Relaxed structures from a DFT study of the aqueous equilibrium [La(HO2)(H2O)7]²⁺ ⇌ [La(HO2)(OH)(H2O)6]⁺ + H⁺; ligand, in any protonation state: peroxide

They can include metastable forms and fragments. Learned potentials proposed many of the starting structures.

A dissolved species (17 H, 1 La and 10 O atoms, charge +2, singlet), relaxed in B3LYP-D4 in a continuum of water:
28
pbc="F F F"
La 0.317 -0.004 -0.081
O -1.34 -0.946 1.741
O -2.442 -0.004 1.914
O -2.208 0.379 -0.789
O 0.361 2.247 -1.479
O -0.501 1.904 1.586
O 2.552 1.291 0.446
O 1.195 -0.792 2.352
O 2.329 -1.626 -0.665
O -0.74 -2.474 -0.288
O 0.26 -0.486 -2.7
H 3.057 -1.235 -1.174
H -1.308 -2.182 0.47
H -2.408 1.262 -1.135
H 1.596 -1.674 2.396
H 3.213 0.823 0.98
H 0.06 3.049 -1.023
H -1.34 1.509 1.908
H 0.415 -1.411 -2.949
H -2.996 -0.419 2.597
H -0.127 2.234 -2.317
H 0.235 -0.921 2.557
H 3.043 1.66 -0.306
H 2.096 -2.439 -1.141
H -0.748 2.754 1.19
H -0.574 -0.246 -3.135
H -1.342 -2.585 -1.04
H -2.654 0.331 0.084

A dissolved species (13 H, 1 La and 8 O atoms, charge +2, singlet), relaxed in B3LYP-D4 in a continuum of water:
22
pbc="F F F"
La -0.221 0.092 -0.41
O -1.931 -0.898 2.191
O -2.218 -0.529 0.804
O 0.096 2.665 -0.7
O -0.043 1.089 2.04
O 0.384 -1.878 -2.029
O 2.39 0.178 -0.053
O 0.364 -2.028 1.085
O -1.739 0.702 -2.458
H -0.338 -1.977 1.765
H -1.704 1.594 -2.838
H 0.553 3.15 0.006
H 0.804 0.956 2.494
H 2.772 1.037 0.192
H 0.767 -1.674 -2.897
H -2.814 -1.033 2.574
H -1.799 0.099 -3.216
H -0.681 0.497 2.494
H 0.93 -2.595 -1.668
H 0.459 3.012 -1.531
H 2.765 -0.456 0.578
H 1.201 -2.004 1.575

A dissolved species (11 H, 1 La and 7 O atoms, charge +2, singlet), relaxed in B3LYP-D4 in a continuum of water:
19
pbc="F F F"
La 0.009 0.072 -0.376
O 0.979 0.7 -2.468
O 1.403 -0.711 -2.434
O -0.556 -2.498 -0.443
O -0.763 0.76 2.054
O 1.964 -0.653 1.183
O 0.673 2.579 -0.077
O -2.578 0.189 -0.749
H -0.903 -2.94 0.348
H -3.008 1.058 -0.699
H -1.525 1.355 2.139
H 1.386 2.956 -0.617
H 1.745 -1.091 2.021
H 0.842 -1.138 -3.106
H 2.68 -1.182 0.796
H -0.097 1.111 2.667
H 0.105 -3.107 -0.809
H 0.793 2.951 0.812
H -3.15 -0.41 -0.242

A dissolved species (17 H, 1 La and 10 O atoms, charge +2, singlet), relaxed in B3LYP-D4 in a continuum of water:
28
pbc="F F F"
La -0.161 0.216 -0.072
O 0.784 -1.967 0.991
O 2.126 -1.716 1.508
O -1.586 1.996 1.264
O -0.11 -2.1 -1.471
O -2.596 0.351 -1.085
O 1.071 0.701 2.226
O -1.7 -1.309 1.537
O 0.091 0.722 -2.658
O 0.901 2.64 -0.347
O 2.441 -0.027 -0.623
H 2.39 -2.57 1.891
H -2.532 1.803 1.36
H -1.27 2.174 2.164
H 0.361 -2.457 -0.678
H -0.94 -2.598 -1.531
H -3.312 -0.049 -0.567
H -2.707 0.003 -1.984
H 1.645 1.482 2.245
H 1.671 -0.073 2.287
H -0.9 -1.855 1.715
H -2.335 -1.904 1.109
H -0.277 1.556 -2.99
H -0.252 0.036 -3.253
H 1.592 2.707 -1.025
H 0.282 3.362 -0.541
H 2.692 -0.721 0.023
H 2.629 -0.402 -1.497

A dissolved species (15 H, 1 La and 9 O atoms, charge +2, singlet), relaxed in B3LYP-D4 in a continuum of water:
25
pbc="F F F"
La -0.116 0.01 -0.005
O -1.26 2.575 1.813
O -1.37 1.115 1.777
O 0.979 2.4 0.365
O -1.043 -1.805 1.718
O -2.307 -1.02 -1.048
O 1.746 0.29 -1.898
O 0.662 -2.442 -0.702
O -1.125 1.66 -1.801
O 2.138 -0.449 1.269
H -1.182 2.761 2.764
H 1.814 2.414 0.856
H 0.289 2.737 0.991
H -1.439 -1.397 2.504
H -0.379 -2.424 2.062
H -2.454 -0.953 -2.005
H -2.52 -1.938 -0.817
H 1.514 -0.069 -2.77
H 2.606 -0.104 -1.686
H 1.016 -2.523 -1.602
H -0.001 -3.146 -0.627
H -1.711 1.318 -2.494
H -0.514 2.264 -2.253
H 2.324 -1.363 1.536
H 2.334 0.091 2.052

A dissolved species (13 H, 1 La and 8 O atoms, charge +2, singlet), relaxed in B3LYP-D4 in a continuum of water:
22
pbc="F F F"
La 0.294 -0.191 -0.124
O 0.841 -2.527 -0.001
O 0.032 -2.552 -1.234
O -1.853 -1.234 1.004
O 1.725 -0.146 -2.33
O 1.308 -0.495 2.293
O -1.596 0.597 -1.765
O -0.909 1.779 1.218
O 2.147 1.657 0.149
H -2.499 -0.644 1.423
H 1.922 0.707 -2.748
H 2.344 2.227 -0.611
H -1.836 1.651 1.477
H -2.404 0.961 -1.369
H 1.05 -1.294 2.779
H 2.085 2.256 0.909
H -1.901 -0.021 -2.448
H 1.437 -0.725 -3.054
H -1.694 -1.939 1.652
H -0.804 -2.962 -0.95
H -0.88 2.659 0.812
H 1.192 0.235 2.921

A dissolved species (17 H, 1 La and 10 O atoms, charge +2, singlet), relaxed in B3LYP-D4 in a continuum of water:
28
pbc="F F F"
La -0.026 0.367 0.047
O 0.133 -2.131 0.885
O 0.009 -3.007 -0.275
O -1.712 -0.614 1.908
O -0.346 1.446 -2.354
O 2.02 -0.468 1.622
O -2.206 1.852 0.072
O -1.712 -1.148 -1.337
O 2.031 1.931 -0.57
O 0.269 2.141 1.976
O 1.523 -1.108 -1.542
H 0.069 -3.901 0.103
H -1.528 -0.39 2.834
H -1.234 -1.468 1.733
H 0.466 1.764 -2.78
H -0.78 0.885 -3.015
H 1.663 -1.373 1.442
H 2.886 -0.436 1.186
H -2.55 2.126 -0.793
H -2.967 1.475 0.542
H -1.371 -2.041 -1.111
H -2.628 -1.133 -1.019
H 2.42 2.387 0.192
H 2.775 1.481 -1.001
H 0.786 1.838 2.74
H -0.547 2.509 2.349
H 1.378 -0.979 -2.492
H 1.179 -2.006 -1.342

A dissolved species (15 H, 1 La and 9 O atoms, charge +2, singlet), relaxed in B3LYP-D4 in a continuum of water:
25
pbc="F F F"
La 0.147 -0.075 -0.027
O -0.769 -2.539 -0.325
O 0.599 -2.317 -0.831
O -2.283 0.327 0.966
O -1.423 -0.091 -2.183
O 2.667 -0.258 0.827
O 1.822 0.285 -2.063
O 0.167 -1.415 2.29
O -0.11 2.422 -0.94
O 0.549 1.686 1.968
H 1.33 1.507 2.515
H 1.614 1.038 -2.639
H -2.88 -0.438 0.963
H -1.186 -0.758 -2.847
H -0.345 -2.238 2.253
H -0.74 2.541 -1.668
H 3.307 -0.423 0.116
H 2.821 -0.962 1.476
H -1.308 -2.578 -1.135
H 1.882 -0.479 -2.659
H -2.798 1.05 0.573
H -0.18 1.794 2.599
H -0.183 -0.933 3.056
H -2.362 -0.247 -1.996
H -0.338 3.105 -0.29

A dissolved species (17 H, 1 La and 10 O atoms, charge +2, singlet), relaxed in B3LYP-D4 in a continuum of water:
28
pbc="F F F"
La -0.028 0.335 -0.112
O -0.117 -2.278 0.009
O 0.065 -2.701 1.394
O -1.483 -0.49 1.958
O -0.334 1.337 -2.545
O 1.745 -0.562 1.657
O -2.167 1.894 -0.082
O -2.011 -1.066 -1.328
O 2.078 1.82 -0.693
O 0.244 2.216 1.727
O 1.622 -1.195 -1.608
H 0.091 -3.671 1.338
H -1.322 -0.021 2.791
H -1.129 -1.394 2.094
H 0.482 1.622 -2.986
H -0.786 0.768 -3.187
H 1.422 -1.484 1.764
H 2.653 -0.638 1.326
H -2.686 1.864 -0.902
H -2.797 1.671 0.621
H -1.906 -1.219 -2.28
H -1.61 -1.854 -0.886
H 2.393 2.375 0.039
H 2.864 1.352 -1.016
H -0.579 2.626 2.036
H 0.715 1.951 2.533
H 1.385 -1.312 -2.54
H 1.197 -1.947 -1.121

A dissolved species (15 H, 1 La and 9 O atoms, charge +2, singlet), relaxed in B3LYP-D4 in a continuum of water:
25
pbc="F F F"
La 0.26 0.043 0.078
O 0.334 2.486 -0.096
O -0.952 3.02 -0.556
O -2.114 0.981 0.883
O -1.032 0.784 -2.156
O 2.674 0.796 0.821
O 1.675 -2.114 0.836
O -1.487 -1.906 -0.264
O -0.042 -0.245 2.677
O 1.459 -0.994 -2.019
H -0.802 3.98 -0.576
H -2.078 1.869 0.467
H -2.891 0.547 0.496
H -1.234 1.712 -1.911
H -1.893 0.364 -2.307
H 2.922 1.709 0.601
H 3.418 0.25 0.521
H 2.172 -2.026 1.665
H 1.148 -2.922 0.946
H -2.39 -1.643 -0.505
H -1.253 -2.612 -0.888
H -0.95 -0.086 2.979
H 0.219 -1.091 3.074
H 0.964 -1.036 -2.852
H 1.872 -1.866 -1.917

A dissolved species (13 H, 1 La and 8 O atoms, charge +2, singlet), relaxed in B3LYP-D4 in a continuum of water:
22
pbc="F F F"
La -0.21 0.093 -0.346
O -2.039 -1.237 -1.67
O -2.489 0.04 -1.087
O -1.309 -1.051 1.759
O 1.192 2.2 -1.096
O 1.013 -2.198 0.106
O 0.991 -0.45 -2.621
O 1.317 0.746 1.732
O -1.365 2.204 0.735
H 0.586 -2.791 0.745
H -0.955 2.556 1.541
H 2.032 2.047 -1.556
H 2.272 0.796 1.562
H -0.734 -1.228 2.521
H 0.782 -1.293 -3.052
H -2.309 2.126 0.942
H -2.089 -0.608 2.129
H -2.458 -1.908 -1.103
H 1.231 0.201 2.53
H 1.198 -2.75 -0.67
H 1.386 2.872 -0.423
H 1.956 -0.365 -2.678

A dissolved species (11 H, 1 La and 7 O atoms, charge +2, singlet), relaxed in B3LYP-D4 in a continuum of water:
19
pbc="F F F"
La 0.036 0.658 -0.019
O 0.749 2.182 -2.002
O 1.636 2.243 -0.825
O -1.793 -0.299 -1.636
O 2.001 0.363 1.675
O -2.048 1.702 1.159
O 1.211 -1.388 -1.146
O -0.596 -1.349 1.604
H -2.859 1.171 1.213
H 0.678 -2.183 -1.307
H -0.081 -2.166 1.514
H -2.116 -1.196 -1.454
H 2.903 0.555 1.375
H 1.274 1.694 -2.662
H 2.035 -1.708 -0.743
H -1.524 -1.634 1.617
H 2.066 -0.459 2.187
H -1.933 2.083 2.045
H -1.64 -0.272 -2.594

A dissolved species with 12 outer waters (39 H, 1 La and 21 O atoms, charge +2, singlet), relaxed in B3LYP-D4 in a continuum of water:
61
pbc="F F F"
La 0.793 0.067 0.114
O -0.181 -2.268 -0.717
O 1.254 -2.158 -0.984
O -1.687 0.393 1.009
O -0.625 0.316 -2.181
O 3.337 -0.469 0.709
O 2.411 0.888 -1.794
O 0.563 -1.442 2.268
O 0.211 2.673 -0.066
O 1.557 1.486 2.231
H 2.058 0.975 2.884
H 2.32 1.847 -2.016
H -2.091 -0.505 1.09
H -0.079 -0.176 -2.834
H 0.048 -2.276 2.163
H -0.488 2.85 -0.748
H 3.853 -0.647 -0.091
H 3.385 -1.297 1.251
H -0.59 -2.243 -1.6
H 2.2 0.38 -2.602
H -2.307 0.907 0.437
H 0.723 1.751 2.686
H 0.281 -1.052 3.133
H -1.472 -0.188 -2.081
H -0.107 3.065 0.762
O -0.986 1.842 3.193
H -1.382 1.365 2.42
H -1.539 2.619 3.362
O 1.356 -1.123 -3.435
H 1.44 -1.743 -4.172
H 1.39 -1.658 -2.591
O -0.154 -0.314 4.648
H -0.874 -0.781 5.098
H -0.56 0.511 4.293
O 0.15 4.501 -3.803
H 0.006 5.461 -3.834
H 0.235 4.232 -4.732
O -2.704 -2.155 0.894
H -3.51 -2.394 1.376
H -2.026 -2.815 1.163
O 1.738 -4.293 0.473
H 1.97 -5.067 -0.061
H 1.645 -3.522 -0.166
O -3.045 -0.904 -1.684
H -2.926 -1.427 -0.864
H -3.388 -0.041 -1.369
O -3.425 1.708 -0.671
H -4.179 2.218 -0.342
H -2.9 2.319 -1.234
O -0.658 -3.873 1.782
H 0.149 -4.183 1.3
H -0.755 -4.458 2.547
O 3.056 -2.661 2.323
H 2.191 -2.225 2.498
H 2.798 -3.382 1.709
O -1.452 2.882 -2.184
H -1.115 1.979 -2.402
H -1.002 3.499 -2.802
O 2.094 3.602 -1.947
H 1.486 3.934 -2.642
H 1.515 3.473 -1.167

A dissolved species with 12 outer waters (39 H, 1 La and 21 O atoms, charge +2, singlet), relaxed in B3LYP-D4 in a continuum of water:
61
pbc="F F F"
La 0.727 0.181 -0.22
O -0.319 -2.183 -0.689
O 1.08 -2.154 -1.113
O -1.744 0.567 0.664
O -0.796 0.233 -2.478
O 3.239 -0.248 0.497
O 2.479 0.435 -2.214
O 0.507 -1.151 2.071
O 0.464 2.707 -0.989
O 1.348 1.806 1.848
H 1.985 1.428 2.473
H 2.571 1.354 -2.56
H -2.173 -0.308 0.821
H -0.26 -0.302 -3.107
H -0.016 -1.985 2.038
H -0.332 2.93 -1.523
H 3.721 -0.415 -0.328
H 3.309 -1.077 1.034
H -0.84 -2.227 -1.512
H 2.156 -0.113 -2.957
H -2.392 1.101 0.134
H 0.503 1.916 2.353
H 0.288 -0.737 2.942
H -1.596 -0.317 -2.294
H 0.609 3.429 -0.333
O -0.76 -3.614 1.866
H 0.019 -3.974 1.375
H -0.81 -4.116 2.693
O -1.145 1.945 2.909
H -1.501 1.476 2.109
H -1.644 2.771 2.999
O -2.827 -1.952 0.907
H -3.617 -2.113 1.443
H -2.15 -2.594 1.222
O 1.04 -1.446 -3.663
H 1.057 -2.146 -4.33
H 1.081 -1.886 -2.765
O 2.537 3.118 -2.772
H 1.756 3.104 -2.169
H 2.188 3.395 -3.633
O -1.695 2.75 -2.667
H -1.779 3.185 -3.528
H -1.381 1.825 -2.838
O -0.095 -0.009 4.484
H -0.746 -0.526 4.982
H -0.599 0.746 4.102
O 1.587 -4.182 0.491
H 1.798 -4.999 0.016
H 1.484 -3.466 -0.206
O -2.813 -1.519 -1.857
H -2.974 -1.697 -0.903
H -3.658 -1.655 -2.308
O 2.988 -2.414 2.151
H 2.131 -1.957 2.314
H 2.707 -3.175 1.597
O -3.509 2.064 -0.742
H -3.783 2.838 -0.227
H -2.963 2.425 -1.481
O 1.343 4.421 0.944
H 1.49 3.58 1.433
H 0.721 4.925 1.491

A dissolved species with 12 outer waters (37 H, 1 La and 20 O atoms, charge +2, singlet), relaxed in B3LYP-D4 in a continuum of water:
58
pbc="F F F"
La 0.456 -0.423 0.601
O 1.207 -2.744 0.764
O 0.249 -2.947 -0.326
O -1.568 -1.57 1.824
O 1.94 -0.388 -1.525
O 1.412 -0.606 3.041
O -1.373 0.128 -1.156
O -0.855 1.614 1.792
O 2.328 1.368 0.901
H -2.28 -0.928 2.048
H 2.149 0.549 -1.747
H 2.367 1.928 0.089
H -1.701 1.273 2.16
H -2.257 0.459 -0.871
H 0.835 -1.184 3.589
H 2.145 1.94 1.671
H -1.519 -0.511 -1.906
H 1.661 -0.835 -2.358
H -1.244 -1.918 2.687
H -0.517 -3.366 0.107
H -1.13 2.341 1.183
H 1.393 0.291 3.436
O -1.835 3.453 0
H -1.314 3.318 -0.83
H -1.904 4.409 0.137
O -1.601 -1.515 -3.263
H -0.653 -1.679 -3.493
H -1.969 -2.389 -3.064
O 2.259 2.343 -1.637
H 1.329 2.541 -1.895
H 2.843 2.927 -2.172
O 0.857 -4.504 2.707
H 0.258 -5.203 2.404
H 0.981 -3.895 1.917
O -3.329 0.478 2.302
H -4.035 0.611 2.951
H -3.664 0.808 1.433
O -0.294 -2.501 4.087
H -0.636 -2.718 4.967
H 0.091 -3.337 3.712
O 1.269 2.165 3.383
H 0.389 2.121 2.936
H 1.196 2.835 4.078
O 1.082 -1.859 -3.689
H 1.298 -2.769 -3.355
H 1.488 -1.787 -4.566
O 3.994 3.931 -3.091
H 3.913 3.825 -4.052
H 3.873 4.883 -2.943
O 1.532 -4.198 -2.407
H 1.029 -4.963 -2.725
H 1.04 -3.876 -1.615
O -0.435 2.53 -2.134
H -0.754 2.694 -3.034
H -0.744 1.619 -1.898
O -3.642 1.406 -0.221
H -4.437 1.55 -0.756
H -3.173 2.273 -0.178
